Relaxed surfaces of ZnCu4 (I4/mmm)

Miller indices refer to the conventional cell with roughly a = 2.6 Å, c = 18.2 Å. A slab's termination, or an adsorbate's site, needn't be the most stable one. Unless it was free, the lattice is the bulk crystal's, which may come from another functional.

A (105) slab (24 Cu and 6 Zn atoms), relaxed in r2SCAN+rVV10:
30
Lattice="2.5665 0 0 -1.2833 10.9507 0 0 0 24.6013" pbc="T T F"
Zn 1.283 7.952 6.918
Cu 1.283 3.532 7.143
Cu 0 5.719 7.105
Cu 0 1.362 7.168
Cu 0 10.14 7.172
Cu 1.283 2.041 9.19
Cu 0 4.229 9.165
Zn 1.283 6.477 9.163
Cu 0 8.659 9.203
Cu 1.283 10.826 9.207
Cu 0 2.708 11.238
Cu 1.283 0.537 11.254
Zn 1.283 4.939 11.256
Cu 0 7.165 11.289
Cu 1.283 9.332 11.271
Cu 0 1.202 13.312
Zn 1.283 3.428 13.345
Cu 1.283 7.83 13.347
Cu 0 9.985 13.33
Cu 0 5.659 13.363
Zn 1.283 1.89 15.438
Cu 0 4.138 15.436
Cu 1.283 6.326 15.411
Cu 0 8.492 15.394
Cu 1.283 10.659 15.398
Cu 0 7.005 17.433
Cu 1.283 9.178 17.429
Cu 0 2.648 17.496
Cu 1.283 4.835 17.458
Zn 1.283 0.415 17.683

A (001) slab (8 Cu and 2 Zn atoms), relaxed in r2SCAN+rVV10 with the first 4 atoms held:
10
Lattice="2.5665 0 0 0 2.5665 0 0 0 30.0601" pbc="T T F"
Cu 1.283 1.283 12.288
Zn 0 0 14.116
Cu 1.283 1.283 15.944
Cu 0 0 17.689
Cu 0 0 7.106
Cu 1.283 1.283 8.792
Cu 0 0 10.536
Cu 1.283 1.283 19.417
Cu 0 0 21.153
Zn 1.283 1.283 22.966

A (103) slab (24 Cu and 6 Zn atoms), relaxed in r2SCAN+rVV10:
30
Lattice="2.5665 0 0 -1.2833 9.6731 0 0 0 27.7775" pbc="T T F"
Cu -0.002 3.201 7.239
Cu 1.281 1.116 7.631
Zn 1.281 8.63 7.814
Cu -0.002 6.498 8.418
Cu 1.281 4.416 8.931
Cu -0.002 2.269 9.484
Cu 1.281 0.138 9.922
Zn 1.281 7.649 10.301
Cu -0.001 5.467 10.803
Cu 1.283 3.363 11.316
Cu -0.001 1.248 11.79
Cu -0.002 8.789 12.241
Zn 1.282 6.609 12.693
Cu 0 4.436 13.186
Cu 1.283 2.318 13.66
Cu 0 0.205 14.118
Cu 0 7.76 14.591
Zn 1.284 5.587 15.084
Cu 0.002 3.407 15.537
Cu 1.284 1.275 15.988
Cu 1.284 8.833 16.462
Cu 0.001 6.729 16.974
Zn 1.285 4.547 17.477
Cu 0.002 2.385 17.855
Cu 1.285 0.254 18.294
Cu 1.286 7.78 18.847
Cu 0.002 5.698 19.359
Zn 1.285 3.566 19.964
Cu 0.002 1.406 20.146
Cu 0.002 8.995 20.539

A (107) slab (48 Cu and 12 Zn atoms), relaxed in r2SCAN+rVV10:
60
Lattice="2.5665 0 0 0 25.2539 0 0 0 24.9623" pbc="T T F"
Zn 0 0.309 7.083
Cu 1.283 2.361 7.555
Cu 0 14.868 7.645
Cu 0 4.426 7.911
Cu 1.283 16.955 7.914
Cu 1.283 6.517 8.217
Cu 0 19.058 8.219
Cu 0 8.644 8.488
Cu 1.283 21.194 8.493
Zn 1.283 10.851 8.643
Zn 0 23.389 8.62
Cu 0 12.952 9.21
Cu 1.283 0.318 9.271
Cu 0 2.499 9.674
Cu 1.283 15.093 9.694
Cu 1.283 4.642 10.013
Cu 0 17.248 10.026
Cu 0 6.802 10.317
Cu 1.283 19.405 10.318
Zn 1.283 9.015 10.631
Zn 0 21.627 10.637
Cu 0 11.175 10.998
Cu 1.283 23.786 10.994
Cu 0 0.677 11.408
Cu 1.283 13.298 11.403
Cu 1.283 2.816 11.808
Cu 0 15.432 11.813
Cu 0 4.957 12.135
Cu 1.283 17.575 12.147
Zn 1.283 7.154 12.483
Zn 0 19.772 12.479
Cu 0 9.351 12.815
Cu 1.283 21.969 12.828
Cu 1.283 11.494 13.149
Cu 0 24.11 13.154
Cu 1.283 0.995 13.554
Cu 0 13.628 13.559
Cu 0 3.14 13.968
Cu 1.283 15.751 13.964
Zn 1.283 5.299 14.325
Zn 0 17.911 14.332
Cu 0 7.521 14.645
Cu 1.283 20.124 14.645
Cu 1.283 9.678 14.936
Cu 0 22.283 14.949
Cu 0 11.833 15.268
Cu 1.283 24.427 15.289
Cu 0 1.353 15.691
Cu 1.283 13.974 15.752
Zn 1.283 3.536 16.342
Zn 0 16.075 16.319
Cu 0 5.731 16.469
Cu 1.283 18.281 16.474
Cu 1.283 7.868 16.743
Cu 0 20.409 16.745
Cu 0 9.971 17.048
Cu 1.283 22.5 17.052
Cu 1.283 12.058 17.317
Cu 0 24.565 17.407
Zn 1.283 1.363 17.879
